Relaxed point defects in SrIn2Te2Se2 (Cccm)

Each is one defect in a periodic cell, named by the atoms that it adds and removes. Nearby atoms may have rearranged, and its site needn't be the most stable one. Unless it was free, the lattice is the bulk crystal's, which may come from another functional.

Sn in place of one In atom (In15Se16SnSr8Te16, charge -1), relaxed in r2SCAN+rVV10:
56
Lattice="-6.9838 0 11.3852 -6.9838 0 -11.3852 -6.9838 -11.4945 0" pbc="T T T"
Se -8.793 -2.829 -9.341
Se -11.977 -8.696 -9.247
Sr -13.961 -11.427 -8.566
Sr -10.437 -5.811 -8.554
Te -12.303 -10.75 -5.698
In -10.372 -8.769 -5.701
In -14.029 -8.48 -5.718
Te -12.104 -6.502 -5.714
Te -8.839 -4.991 -5.691
In -6.904 -3.018 -5.7
In -10.562 -2.72 -5.707
Te -8.622 -0.748 -5.703
Se -15.671 -8.623 -3.695
Se -8.731 -8.616 -3.655
Se -12.224 -2.868 -3.677
Se -5.258 -2.876 -3.668
Sr -6.962 -0.001 -2.851
Sr -10.564 -5.694 -2.847
Se -12.19 -8.654 -2.027
Se -8.751 -2.874 -2.027
Te -15.562 -10.764 -0.009
Te -8.583 -10.678 0.005
In -17.484 -8.793 0
In -10.514 -8.728 0.013
In -13.841 -8.491 -0.005
Sn -6.772 -8.179 0.012
Te -15.762 -6.504 0.004
Te -9.14 -6.3 0.01
Te -5.134 -5.047 0.003
Te -12.22 -4.936 -0.013
In -7.11 -3.09 0.009
In -14.122 -2.958 -0.007
In -10.442 -2.717 -0.015
In -3.434 -2.712 0.007
Te -5.398 -0.792 0.009
Te -12.335 -0.705 -0.002
Se -12.209 -8.644 2.034
Se -8.778 -2.864 2.021
Sr -10.594 -5.671 2.845
Sr -13.969 -11.483 2.852
Se -15.661 -8.623 3.695
Se -8.715 -8.601 3.655
Se -5.249 -2.872 3.67
Se -12.21 -2.849 3.678
Te -12.295 -10.747 5.695
In -10.371 -8.759 5.689
In -14.028 -8.483 5.729
Te -12.11 -6.497 5.723
Te -8.841 -4.992 5.683
In -6.903 -3.025 5.691
In -10.56 -2.72 5.719
Te -8.617 -0.751 5.71
Sr -13.954 -11.427 8.569
Sr -10.433 -5.815 8.56
Se -11.989 -8.676 9.257
Se -8.807 -2.822 9.34

Sn in place of one In atom (In31Se32SnSr16Te32, charge +1), relaxed in r2SCAN+rVV10:
112
Lattice="-10.4757 5.7472 11.3852 -10.4757 5.7472 -11.3852 3.4919 -17.2417 0" pbc="T T T"
Se -8.723 -2.892 -9.361
Sr -10.495 -5.737 -8.497
Sr -6.98 0.001 -8.529
Sr -10.487 5.658 -8.508
Se -8.73 -8.629 -7.729
Se -8.733 2.867 -7.711
Te -5.339 -10.739 -5.713
In -10.39 -8.773 -5.697
In -3.408 -8.765 -5.694
In -7.067 -8.47 -5.703
Te -12.121 -6.504 -5.682
Te -5.133 -6.497 -5.727
Te -8.836 -4.992 -5.684
In -6.899 -3.021 -5.689
In -10.566 -2.722 -5.681
Te -8.627 -0.754 -5.689
Te -12.32 0.754 -5.71
Te -5.342 0.751 -5.684
In -10.389 2.723 -5.682
In -14.054 3.021 -5.704
In -7.07 3.015 -5.688
Te -12.122 4.991 -5.68
Se -8.723 -8.62 -3.681
Se -1.746 -8.619 -3.679
Se -12.243 -2.869 -3.658
Se -5.241 -2.879 -3.663
Se -15.711 2.877 -3.677
Se -8.727 2.875 -3.663
Sr -6.98 -11.487 -2.854
Sr -3.507 -5.755 -2.857
Sr -13.925 0.085 -2.86
Sr -10.466 -5.753 -2.85
Sr -6.99 -0.008 -2.847
Se -12.225 -8.616 -2.026
Se -5.225 -8.631 -2.025
Se -15.771 -2.888 -1.987
Se -8.726 -2.868 -2.024
Se -1.75 -2.866 -2.021
Se -12.221 2.879 -2.024
Se -5.247 2.879 -2.027
In -0.133 -14.53 -0.003
Te 1.649 -12.255 -0.005
Te -5.345 -12.238 -0.002
Te -1.601 -10.754 -0.003
In -10.565 -8.769 -0.001
In -3.566 -8.777 -0.001
In -6.893 -8.477 -0.002
In 0.102 -8.457 -0.002
Te -15.826 -6.508 0.001
Te -8.829 -6.503 -0.001
Te -1.849 -6.505 -0.002
Te -12.121 -5.002 -0.006
Te -5.14 -4.999 -0.002
In -14.013 -3.015 -0.002
In -7.068 -3.022 -0.001
In -0.089 -3.04 0.002
Sn -17.398 -2.746 -0.004
In -10.381 -2.723 -0.002
In -3.417 -2.747 0
Te -12.328 -0.749 -0.003
Te -5.32 -0.745 0
Te -8.635 0.748 -0.004
Te -15.608 0.75 0.001
Te -1.635 0.763 -0.007
In -17.537 2.733 0
In -10.557 2.733 -0.002
In -13.881 3.037 -0.002
In -6.92 3.022 -0.002
Te -15.818 5 0.001
Te -19.105 6.493 -0.003
Te -12.12 6.504 -0.005
In -17.372 8.76 -0.001
Se -1.753 -14.362 2.023
Se -12.225 -8.616 2.023
Se -5.226 -8.632 2.023
Se -15.774 -2.893 1.98
Se -8.727 -2.868 2.021
Se -1.752 -2.865 2.021
Se -12.22 2.879 2.02
Sr -6.982 -11.485 2.849
Sr -10.469 -5.75 2.845
Sr -6.991 -0.007 2.844
Sr -3.507 -5.754 2.855
Sr -13.915 0.094 2.858
Se -8.723 -8.619 3.678
Se -1.745 -8.619 3.675
Se -12.24 -2.864 3.653
Se -5.239 -2.879 3.662
Se -15.708 2.881 3.676
Se -8.724 2.876 3.66
Te -5.34 -10.741 5.709
In -10.392 -8.771 5.691
In -3.41 -8.767 5.688
In -7.069 -8.473 5.703
Te -12.124 -6.503 5.678
Te -5.135 -6.5 5.722
Te -8.837 -4.992 5.679
In -6.899 -3.022 5.685
In -10.565 -2.721 5.68
Te -8.626 -0.754 5.687
Te -5.34 0.75 5.681
Te -12.318 0.757 5.709
In -10.387 2.725 5.676
In -14.053 3.023 5.706
In -7.068 3.015 5.687
Te -12.121 4.992 5.678
Se -8.734 -8.63 7.725
Se -8.732 2.866 7.709
Sr -10.496 -5.739 8.492
Sr -6.977 -0.002 8.528
Sr -10.482 5.647 8.505
Se -8.721 -2.891 9.359

Sn in place of one In atom (In31Se32SnSr16Te32, atomic moments summing to 0.6 μB), relaxed in r2SCAN+rVV10:
112
Lattice="-10.4757 5.7472 11.3852 -10.4757 5.7472 -11.3852 3.4919 -17.2417 0" pbc="T T T"
Se -8.734 -2.873 -9.361
Sr -6.985 -0.004 -8.537
Sr -10.481 5.714 -8.536
Se -8.729 -8.615 -7.73
Se -8.734 2.868 -7.717
Te -5.348 -10.74 -5.703
In -10.389 -8.771 -5.704
In -3.408 -8.771 -5.708
In -7.071 -8.47 -5.704
Te -12.124 -6.507 -5.678
Te -5.132 -6.503 -5.706
Te -8.837 -4.995 -5.696
In -6.897 -3.026 -5.692
In -10.561 -2.724 -5.685
Te -8.618 -0.757 -5.691
Te -12.331 0.751 -5.7
Te -5.343 0.753 -5.691
In -10.391 2.718 -5.69
In -14.053 3.021 -5.694
In -7.073 3.015 -5.693
Te -12.113 4.989 -5.688
Se -8.729 -8.624 -3.679
Se -1.754 -8.624 -3.678
Se -12.22 -2.878 -3.661
Se -5.238 -2.88 -3.667
Se -15.713 2.869 -3.67
Se -8.731 2.872 -3.668
Sr -0.037 -11.486 -2.861
Sr -13.943 0.011 -2.852
Sr -6.978 -11.49 -2.844
Sr -10.464 -5.755 -2.847
Sr -3.499 -5.76 -2.844
Sr -6.981 -0.003 -2.844
Se -15.623 -2.92 -2.067
Se -5.256 -8.614 -2.035
Se -8.719 -2.876 -2.028
Se -1.746 -2.878 -2.021
Se -12.22 2.869 -2.021
Se -5.236 2.862 -2.02
Se -15.712 8.614 -2.024
In -0.077 -14.514 0.003
Te -5.335 -12.239 0.004
Te 1.519 -12.157 -0.001
Te -1.648 -10.74 0
In -10.561 -8.773 0.001
In -3.595 -8.772 0.001
In -6.902 -8.479 0
In 0.076 -8.47 0
Te -15.818 -6.51 0.003
Te -8.829 -6.502 0.002
Te -1.856 -6.494 0.002
Te -12.1 -5.004 -0.002
Te -5.141 -4.999 -0.002
In -14.011 -3.029 -0.002
In -7.065 -3.021 0.001
In -0.084 -3.039 0.001
Sn -17.329 -2.663 0.001
In -10.371 -2.73 -0.001
In -3.41 -2.73 0
Te -12.305 -0.756 -0.001
Te -5.336 -0.75 0.002
Te -15.613 0.731 -0.001
Te -8.625 0.75 0
Te -1.646 0.73 -0.001
In -17.552 2.71 0.001
In -10.552 2.732 0.001
In -13.882 3.013 0
In -6.895 3.024 0.002
Te -15.82 4.978 0.003
Te -19.097 6.487 -0.002
Te -12.123 6.493 -0.002
In -17.373 8.761 0
Se -5.257 -8.615 2.035
Se -8.72 -2.877 2.028
Se -1.747 -2.878 2.022
Se -12.22 2.868 2.022
Se -5.236 2.863 2.024
Se -15.713 8.614 2.024
Se -15.62 -2.921 2.066
Sr -6.981 -11.488 2.845
Sr -10.466 -5.752 2.848
Sr -3.501 -5.757 2.844
Sr -6.982 -0.002 2.845
Sr -0.038 -11.481 2.862
Sr -13.943 0.014 2.851
Se -8.727 -8.621 3.678
Se -1.751 -8.62 3.678
Se -12.217 -2.875 3.661
Se -5.236 -2.878 3.668
Se -15.709 2.873 3.671
Se -8.729 2.874 3.668
Te -5.348 -10.74 5.701
In -10.389 -8.771 5.699
In -3.408 -8.771 5.704
In -7.072 -8.471 5.707
Te -12.123 -6.507 5.68
Te -5.133 -6.504 5.706
Te -8.838 -4.996 5.696
In -6.898 -3.027 5.689
In -10.561 -2.724 5.688
Te -8.618 -0.757 5.692
Te -12.33 0.751 5.699
Te -5.342 0.752 5.689
In -10.391 2.717 5.687
In -14.052 3.021 5.698
In -7.072 3.013 5.695
Te -12.112 4.988 5.692
Se -8.733 -8.618 7.731
Se -8.736 2.863 7.717
Sr -6.982 -0.007 8.537
Sr -10.476 5.708 8.538
Se -8.734 -2.874 9.362

Sn in place of one In atom (In15Se16SnSr8Te16, atomic moments summing to 0.7 μB), relaxed in HSE06:
56
Lattice="-6.9838 0 11.3852 -6.9838 0 -11.3852 -6.9838 -11.4945 0" pbc="T T T"
Se -12.134 -8.672 -9.359
Se -8.752 -2.877 -9.378
Sr -10.451 -5.723 -8.545
Sr -6.992 -0.041 -8.542
Te -12.346 -10.732 -5.71
In -10.398 -8.78 -5.705
In -14.055 -8.463 -5.706
Te -12.108 -6.511 -5.721
Te -8.853 -4.987 -5.69
In -6.905 -3.037 -5.692
In -10.559 -2.714 -5.684
Te -8.611 -0.764 -5.687
Se -15.718 -8.619 -3.705
Se -8.747 -8.63 -3.685
Se -12.242 -2.886 -3.697
Se -5.237 -2.875 -3.695
Sr -10.519 -5.75 -2.87
Sr -6.968 -0.011 -2.852
Se -12.207 -8.636 -2.011
Se -8.726 -2.873 -2.009
Te -15.557 -10.742 -0.009
Te -8.594 -10.736 -0.007
In -17.49 -8.795 -0.007
In -10.546 -8.782 -0.001
In -13.866 -8.453 -0.008
Sn -6.863 -8.375 -0.003
Te -15.82 -6.507 -0.005
Te -8.998 -6.411 -0.001
Te -12.094 -4.982 -0.008
Te -5.115 -5.009 -0.008
In -14.067 -3.063 -0.005
In -7.071 -3.057 -0.001
In -10.397 -2.701 -0.009
In -3.417 -2.709 -0.004
Te -12.364 -0.77 -0.004
Te -5.37 -0.776 0.001
Se -12.216 -8.631 2.002
Se -8.736 -2.871 1.999
Sr -13.961 -11.487 2.843
Sr -10.528 -5.732 2.86
Se -15.703 -8.613 3.693
Se -8.732 -8.618 3.672
Se -12.226 -2.87 3.687
Se -5.223 -2.866 3.684
Te -12.341 -10.734 5.693
In -10.397 -8.778 5.679
In -14.054 -8.467 5.709
Te -12.11 -6.511 5.713
Te -8.854 -4.983 5.673
In -6.905 -3.037 5.666
In -10.558 -2.71 5.688
Te -8.609 -0.762 5.681
Sr -10.45 -5.73 8.532
Sr -6.984 -0.053 8.532
Se -12.137 -8.667 9.349
Se -8.753 -2.875 9.369

Sn in place of one In atom (In15Se16SnSr8Te16, charge -1), relaxed in HSE06:
56
Lattice="-6.9838 0 11.3852 -6.9838 0 -11.3852 -6.9838 -11.4945 0" pbc="T T T"
Se -8.799 -2.832 -9.359
Se -11.965 -8.705 -9.258
Sr -13.957 -11.421 -8.569
Sr -10.441 -5.817 -8.557
Te -12.312 -10.744 -5.7
In -10.374 -8.781 -5.705
In -14.021 -8.469 -5.716
Te -12.088 -6.506 -5.713
Te -8.856 -4.979 -5.692
In -6.908 -3.028 -5.701
In -10.558 -2.704 -5.705
Te -8.608 -0.752 -5.707
Se -15.669 -8.626 -3.715
Se -8.729 -8.616 -3.678
Se -12.224 -2.868 -3.697
Se -5.258 -2.878 -3.688
Sr -6.964 -0.003 -2.851
Sr -10.569 -5.694 -2.842
Se -12.195 -8.655 -2.009
Se -8.755 -2.874 -2.006
Te -15.538 -10.759 -0.006
Te -8.567 -10.666 0.003
In -17.48 -8.809 0
In -10.51 -8.734 0.011
In -13.846 -8.472 -0.005
Sn -6.766 -8.173 0.011
Te -15.782 -6.504 0.003
Te -9.158 -6.302 0.009
Te -5.122 -5.039 0.004
Te -12.22 -4.926 -0.014
In -7.108 -3.104 0.008
In -14.126 -2.966 -0.006
In -10.449 -2.709 -0.013
In -3.442 -2.698 0.005
Te -5.423 -0.807 0.012
Te -12.351 -0.71 -0.004
Se -12.212 -8.644 2.015
Se -8.776 -2.865 2.001
Sr -10.597 -5.668 2.839
Sr -13.967 -11.481 2.855
Se -15.654 -8.622 3.717
Se -8.711 -8.602 3.677
Se -5.247 -2.872 3.689
Se -12.208 -2.848 3.699
Te -12.305 -10.744 5.7
In -10.373 -8.774 5.689
In -14.019 -8.473 5.731
Te -12.092 -6.503 5.72
Te -8.86 -4.982 5.685
In -6.908 -3.035 5.689
In -10.554 -2.702 5.721
Te -8.6 -0.753 5.713
Sr -13.953 -11.422 8.571
Sr -10.439 -5.825 8.561
Se -11.975 -8.688 9.267
Se -8.81 -2.827 9.358

Br in place of one Se atom (BrIn16Se15Sr8Te16, charge -1), relaxed in r2SCAN+rVV10:
56
Lattice="-6.9838 0 11.3852 -6.9838 0 -11.3852 -6.9838 -11.4945 0" pbc="T T T"
Se -8.738 -2.884 -9.338
Br -12.121 -8.687 -8.641
Sr -13.944 -11.39 -8.461
Sr -10.453 -5.808 -8.472
In -10.407 -8.776 -5.731
In -14.025 -8.475 -5.682
Te -8.813 -4.997 -5.652
In -6.891 -3.01 -5.68
In -10.557 -2.745 -5.667
Te -8.63 -0.761 -5.661
Te -12.111 -6.476 -5.581
Te -12.324 -10.774 -5.543
Se -8.785 -8.653 -3.661
Se -15.69 -8.611 -3.662
Se -12.217 -2.866 -3.64
Se -5.246 -2.901 -3.641
Sr -10.435 -5.777 -2.794
Sr -7.029 0 -2.781
Se -12.224 -8.63 -1.984
Se -8.73 -2.882 -1.994
In -17.824 -8.786 -0.234
In -6.647 -8.441 -0.204
Te -15.723 -10.688 -0.014
Te -8.528 -10.71 -0.001
In -10.517 -8.788 0.012
In -13.94 -8.463 0
Te -15.931 -6.541 -0.017
Te -8.756 -6.546 -0.001
Te -12.099 -5 0.017
Te -5.12 -5.01 0.039
In -7.075 -3.055 0.036
In -14.075 -3.049 0.012
In -10.401 -2.705 0.018
In -3.404 -2.699 0.018
Te -5.387 -0.754 0.04
Te -12.352 -0.746 0.04
Se -12.234 -8.62 1.992
Se -8.745 -2.872 2.049
Sr -14.08 -11.433 2.822
Sr -10.398 -5.768 2.816
Se -15.619 -8.597 3.738
Se -8.747 -8.628 3.72
Se -5.225 -2.913 3.695
Se -12.207 -2.837 3.695
Te -12.302 -10.785 5.565
Te -12.118 -6.467 5.561
Te -8.827 -4.993 5.708
In -6.888 -3.024 5.716
In -10.557 -2.733 5.728
Te -8.619 -0.761 5.717
In -10.422 -8.76 5.756
In -13.992 -8.492 5.816
Sr -13.881 -11.413 8.498
Sr -10.571 -5.823 8.486
Se -12.246 -8.614 8.768
Se -8.742 -2.869 9.377

Br in place of one Se atom (BrIn16Se15Sr8Te16, charge -3), relaxed in r2SCAN+rVV10:
56
Lattice="-6.9838 0 11.3852 -6.9838 0 -11.3852 -6.9838 -11.4945 0" pbc="T T T"
Se -8.698 -2.886 -9.35
Br -11.979 -8.609 -8.745
Sr -14.121 -11.469 -8.571
Sr -10.388 -5.85 -8.529
In -10.402 -8.77 -5.823
In -14.019 -8.495 -5.778
Te -12.314 -10.802 -5.719
Te -12.127 -6.463 -5.663
Te -8.847 -5 -5.661
In -6.875 -3.068 -5.693
In -10.565 -2.713 -5.674
Te -8.589 -0.781 -5.653
Se -15.616 -8.626 -3.701
Se -5.227 -2.894 -3.653
Se -8.995 -8.682 -3.617
Se -12.22 -2.883 -3.642
Sr -13.878 -11.466 -2.824
Sr -10.519 -5.771 -2.831
Se -12.246 -8.626 -2.042
Se -8.718 -2.886 -2.024
In -17.807 -8.936 -0.322
In -6.718 -8.384 -0.178
In -14.092 -2.982 -0.084
In -10.441 -2.682 -0.052
Te -15.522 -10.758 -0.049
Te -8.737 -10.8 -0.046
In -10.559 -8.778 -0.021
In -13.929 -8.438 -0.025
Te -15.855 -6.511 -0.048
Te -8.953 -6.476 -0.042
Te -5.177 -5.107 0.05
Te -12.164 -4.961 -0.036
In -7.083 -3.057 0.037
In -3.435 -2.789 0.037
Te -5.35 -0.792 0.049
Te -12.342 -0.636 -0.015
Se -12.24 -8.586 1.992
Se -8.811 -2.849 2.015
Sr -14.018 -11.346 2.818
Sr -10.463 -5.7 2.763
Se -8.801 -8.651 3.686
Se -12.21 -2.851 3.659
Se -5.201 -2.904 3.659
Se -15.451 -8.541 3.854
Te -12.085 -6.41 5.514
Te -12.278 -10.846 5.567
Te -8.842 -4.991 5.667
In -6.869 -3.057 5.683
In -10.549 -2.707 5.696
Te -8.586 -0.762 5.68
In -10.45 -8.76 5.798
In -13.92 -8.461 6.136
Sr -13.96 -11.364 8.503
Sr -10.562 -5.834 8.492
Se -12.367 -8.574 8.604
Se -8.829 -2.89 9.326

Br in place of one Se atom (BrIn16Se15Sr8Te16, charge -2, atomic moments summing to 0.6 μB), relaxed in r2SCAN+rVV10:
56
Lattice="-6.9838 0 11.3852 -6.9838 0 -11.3852 -6.9838 -11.4945 0" pbc="T T T"
Se -8.712 -2.869 -9.354
Br -12.024 -8.65 -8.726
Sr -14.023 -11.447 -8.525
Sr -10.408 -5.845 -8.509
In -10.415 -8.771 -5.811
Te -12.332 -10.788 -5.653
In -14.035 -8.487 -5.728
Te -12.138 -6.468 -5.65
Te -8.831 -5.005 -5.664
In -6.886 -3.044 -5.696
In -10.563 -2.735 -5.68
Te -8.613 -0.777 -5.665
Se -15.702 -8.63 -3.709
Se -12.233 -2.883 -3.66
Se -5.231 -2.902 -3.663
Se -8.977 -8.694 -3.628
Sr -13.954 -11.481 -2.815
Sr -10.492 -5.792 -2.836
Se -12.246 -8.634 -2.03
Se -8.714 -2.883 -2.025
In -6.703 -8.392 -0.282
In -17.831 -8.854 -0.234
Te -15.897 -6.523 -0.051
Te -15.626 -10.72 -0.041
Te -8.596 -10.726 -0.029
In -10.547 -8.79 -0.023
In -13.942 -8.447 -0.032
Te -8.864 -6.508 -0.043
Te -12.127 -4.988 -0.026
Te -5.14 -5.045 0.036
In -14.077 -3.019 -0.039
In -7.075 -3.048 0.027
In -10.414 -2.701 -0.035
In -3.416 -2.724 0.02
Te -5.369 -0.757 0.032
Te -12.342 -0.698 -0.003
Se -12.241 -8.597 1.975
Se -8.778 -2.859 2.018
Sr -14.036 -11.336 2.814
Sr -10.422 -5.722 2.772
Se -8.747 -8.636 3.661
Se -12.216 -2.851 3.66
Se -5.203 -2.906 3.657
Se -15.485 -8.543 3.836
Te -12.092 -6.45 5.513
Te -12.283 -10.825 5.576
In -10.428 -8.769 5.69
Te -8.832 -4.99 5.673
In -6.88 -3.036 5.666
In -10.554 -2.723 5.688
Te -8.61 -0.761 5.666
In -13.942 -8.482 6.095
Sr -13.951 -11.449 8.491
Sr -10.58 -5.818 8.469
Se -12.448 -8.57 8.655
Se -8.777 -2.866 9.343

Br in place of one Se atom (BrIn32Se31Sr16Te32, charge +1), relaxed in r2SCAN+rVV10:
112
Lattice="-10.4757 5.7472 11.3852 -10.4757 5.7472 -11.3852 3.4919 -17.2417 0" pbc="T T T"
Se -8.727 -2.883 -9.359
Sr -10.487 -5.741 -8.514
Sr -6.987 0.002 -8.531
Sr -10.61 5.59 -8.516
Se -8.735 -8.639 -7.735
Se -8.751 2.86 -7.702
Te -5.351 -10.74 -5.772
Te -5.125 -6.5 -5.77
In -10.384 -8.773 -5.695
In -3.407 -8.773 -5.72
In -7.068 -8.467 -5.716
Te -12.108 -6.5 -5.682
Te -8.826 -4.993 -5.69
In -6.891 -3.021 -5.687
In -10.555 -2.724 -5.686
Te -8.62 -0.754 -5.68
Te -12.326 0.745 -5.708
Te -5.349 0.755 -5.682
In -10.398 2.716 -5.666
In -14.068 3.002 -5.687
In -7.078 3.022 -5.686
Te -12.144 4.98 -5.646
Se -8.709 -8.616 -3.682
Se -1.768 -8.627 -3.683
Se -12.234 -2.862 -3.659
Se -5.241 -2.881 -3.655
Se -15.727 2.869 -3.663
Se -8.729 2.881 -3.656
Sr -6.954 -11.474 -2.866
Sr -0.029 -11.483 -2.851
Sr -3.521 -5.769 -2.865
Sr -13.955 0.089 -2.877
Sr -10.447 -5.76 -2.85
Sr -6.984 0 -2.833
Se -15.711 -2.876 -2.134
Se -12.228 -8.612 -2.021
Se -5.237 -8.621 -2.034
Se -8.731 -2.872 -2.015
Se -1.748 -2.884 -2.025
Se -12.221 2.883 -2.025
Se -5.239 2.874 -2.016
In -13.935 -3.01 -0.276
In -17.496 -2.74 -0.287
In -0.114 -14.516 0.017
Te -5.337 -12.238 -0.008
Te 1.636 -12.229 0.01
Te -1.638 -10.742 0.009
In -10.568 -8.774 0.001
In -3.575 -8.767 -0.007
In -6.9 -8.475 -0.008
In 0.091 -8.467 0
Te -15.827 -6.486 0.026
Te -8.837 -6.5 0.012
Te -1.849 -6.5 -0.013
Te -12.111 -5.013 0.012
Te -5.14 -5.003 -0.008
In -7.063 -3.023 0.007
In -0.088 -3.03 -0.007
In -10.364 -2.724 0.019
In -3.421 -2.74 -0.015
Te -12.316 -0.743 -0.008
Te -5.336 -0.748 0.014
Te -15.602 0.739 0.026
Te -8.633 0.748 0.014
Te -1.656 0.743 -0.015
In -17.542 2.719 0.004
In -10.547 2.74 -0.015
In -13.882 3.031 -0.008
In -6.907 3.023 0.005
Te -15.82 4.991 0.003
Te -19.101 6.504 -0.002
Te -12.12 6.5 -0.017
In -17.378 8.776 0.003
Br -15.718 -2.875 1.864
Se -12.226 -8.612 2.026
Se -5.238 -8.621 2.016
Se -8.72 -2.878 2.036
Se -1.76 -2.886 2.015
Se -12.208 2.889 2.014
Se -5.248 2.879 2.035
Sr -6.972 -11.478 2.839
Sr -3.505 -5.761 2.841
Sr -10.464 -5.751 2.873
Sr -6.984 0.001 2.858
Sr -13.837 0.168 2.871
Se -8.735 -8.621 3.677
Se -1.739 -8.619 3.677
Se -12.213 -2.853 3.651
Se -5.244 -2.88 3.672
Se -15.691 2.89 3.685
Se -8.721 2.882 3.671
Te -5.337 -10.742 5.692
In -10.397 -8.771 5.696
In -3.407 -8.766 5.686
In -7.068 -8.476 5.688
Te -12.125 -6.501 5.696
Te -5.138 -6.5 5.695
Te -8.842 -4.995 5.704
In -6.909 -3.021 5.693
In -10.566 -2.721 5.693
Te -8.629 -0.751 5.694
Te -12.299 0.768 5.74
Te -5.337 0.752 5.693
In -10.375 2.747 5.694
In -14.045 3.032 5.724
In -7.058 3.022 5.694
Te -12.118 5.003 5.676
Se -8.718 -8.635 7.725
Se -8.718 2.876 7.72
Sr -6.982 -0.001 8.533
Sr -10.487 5.654 8.505
Se -8.723 -2.881 9.365

Br in place of one Se atom (BrIn32Se31Sr16Te32, atomic moments summing to 0.6 μB), loosely relaxed in r2SCAN+rVV10:
112
Lattice="-10.4757 5.7472 11.3852 -10.4757 5.7472 -11.3852 3.4919 -17.2417 0" pbc="T T T"
Se -8.728 -2.877 -9.358
Sr -10.498 -5.736 -8.505
Sr -6.985 0.004 -8.537
Sr -10.609 5.613 -8.533
Se -8.748 -8.641 -7.74
Se -8.747 2.871 -7.713
Te -5.357 -10.737 -5.782
Te -5.119 -6.499 -5.785
In -10.39 -8.777 -5.692
In -3.405 -8.781 -5.73
In -7.071 -8.455 -5.729
Te -12.111 -6.493 -5.675
Te -8.831 -5.007 -5.691
In -6.894 -3.036 -5.703
In -10.554 -2.721 -5.687
Te -8.611 -0.751 -5.687
Te -12.321 0.747 -5.714
Te -5.361 0.753 -5.689
In -10.393 2.72 -5.673
In -14.058 3.018 -5.696
In -7.073 3.04 -5.697
Te -12.138 4.996 -5.654
Se -8.705 -8.608 -3.683
Se -1.77 -8.631 -3.686
Se -12.239 -2.866 -3.662
Se -5.242 -2.89 -3.664
Se -15.712 2.874 -3.665
Se -8.726 2.892 -3.662
Sr -0.03 -11.476 -2.853
Sr -6.936 -11.45 -2.879
Sr -3.539 -5.792 -2.881
Sr -13.949 0.102 -2.872
Sr -10.441 -5.763 -2.849
Sr -6.985 0 -2.836
Se -15.744 -2.866 -2.142
Se -1.747 -14.357 -2.02
Se -12.22 -8.617 -2.021
Se -5.218 -8.63 -2.046
Se -8.734 -2.874 -2.015
Se -1.737 -2.876 -2.026
Se -12.231 2.88 -2.031
In -13.949 -3.018 -0.259
In -17.503 -2.742 -0.292
In -0.112 -14.499 0.018
Te -5.344 -12.246 -0.008
Te 1.64 -12.217 0.02
Te -1.64 -10.742 0.009
In -10.555 -8.774 0
In -3.568 -8.765 -0.01
In -6.891 -8.47 -0.012
In 0.09 -8.464 -0.001
Te -15.813 -6.464 0.017
Te -8.835 -6.5 0.007
Te -1.847 -6.495 -0.023
Te -12.08 -5.039 0.011
Te -5.132 -5.002 -0.008
In -7.063 -3.021 0.002
In -0.073 -3.003 -0.006
In -10.379 -2.739 0.018
In -3.415 -2.736 -0.019
Te -12.291 -0.724 -0.028
Te -5.331 -0.744 0.013
Te -15.614 0.728 0.017
Te -8.634 0.747 0.014
Te -1.664 0.745 -0.023
In -17.545 2.708 0.004
In -10.558 2.728 -0.019
In -13.89 3.016 -0.009
In -6.909 3.018 0.002
Te -15.824 4.981 -0.002
Te -19.1 6.518 -0.005
Te -12.117 6.491 -0.025
In -17.37 8.793 0.003
Br -15.797 -2.862 1.907
Se -1.761 -14.357 2.036
Se -12.217 -8.621 2.023
Se -5.219 -8.628 2.017
Se -8.72 -2.878 2.033
Se -1.752 -2.87 2.011
Se -12.216 2.883 2.013
Sr -6.972 -11.462 2.839
Sr -3.505 -5.776 2.843
Sr -13.816 0.149 2.846
Sr -10.45 -5.76 2.87
Sr -6.987 -0.002 2.859
Se -12.207 -2.854 3.642
Se -8.729 -8.612 3.67
Se -1.738 -8.628 3.668
Se -5.24 -2.874 3.667
Se -15.693 2.881 3.67
Se -8.726 2.875 3.662
Te -5.348 -10.748 5.69
In -10.396 -8.773 5.696
In -3.407 -8.779 5.681
In -7.064 -8.462 5.69
Te -12.12 -6.485 5.687
Te -5.123 -6.493 5.694
Te -8.838 -4.999 5.703
In -6.902 -3.03 5.694
In -10.562 -2.717 5.69
Te -8.621 -0.747 5.698
Te -5.349 0.75 5.696
Te -12.303 0.755 5.737
In -10.385 2.735 5.682
In -14.049 3.031 5.712
In -7.064 3.034 5.689
Te -12.122 5.008 5.673
Se -8.713 -8.627 7.724
Se -8.731 2.881 7.716
Sr -6.983 0.004 8.534
Sr -10.484 5.647 8.507
Se -8.722 -2.878 9.361

Br in place of one Se atom (BrIn16Se15Sr8Te16, charge +1), relaxed in HSE06:
56
Lattice="-6.9838 0 11.3852 -6.9838 0 -11.3852 -6.9838 -11.4945 0" pbc="T T T"
Br -12.229 -8.626 -9.555
Se -8.732 -2.869 -9.388
Sr -10.356 -5.576 -8.493
Sr -7.103 -0.152 -8.494
Te -12.346 -10.728 -5.747
In -10.388 -8.785 -5.708
In -14.051 -8.46 -5.692
Te -12.093 -6.517 -5.746
Te -8.833 -4.984 -5.619
In -6.897 -3.031 -5.636
In -10.559 -2.721 -5.62
Te -8.621 -0.768 -5.621
Se -8.741 -8.656 -3.679
Se -15.713 -8.603 -3.678
Se -12.269 -2.913 -3.665
Se -5.204 -2.852 -3.663
Sr -10.535 -5.764 -2.847
Sr -6.927 -0.001 -2.848
Se -12.221 -8.623 -1.989
Se -8.728 -2.876 -1.989
In -17.429 -8.778 -0.287
In -7.019 -8.47 -0.302
Te -15.576 -10.748 0.004
Te -8.605 -10.742 -0.006
In -10.573 -8.792 0.023
In -13.87 -8.453 0.023
Te -15.842 -6.507 0.008
Te -8.867 -6.497 0.006
Te -12.09 -4.984 0.02
Te -5.107 -5.001 0.027
In -7.072 -3.057 0.014
In -14.033 -3.038 -0.001
In -10.387 -2.695 0.011
In -3.426 -2.714 -0.009
Te -12.352 -0.751 0.03
Te -5.369 -0.769 0.02
Se -12.221 -8.622 2.027
Se -8.731 -2.876 2.016
Sr -13.939 -11.486 2.877
Sr -10.499 -5.742 2.878
Se -15.693 -8.595 3.693
Se -8.732 -8.639 3.693
Se -12.255 -2.887 3.71
Se -5.185 -2.849 3.711
Te -12.335 -10.738 5.717
In -10.392 -8.778 5.699
In -14.047 -8.471 5.713
Te -12.103 -6.513 5.716
Te -8.845 -4.982 5.669
In -6.899 -3.039 5.666
In -10.558 -2.712 5.683
Te -8.612 -0.769 5.668
Sr -10.452 -5.647 8.51
Sr -7.005 -0.122 8.509
Se -12.217 -8.624 9.259
Se -8.726 -2.881 9.392
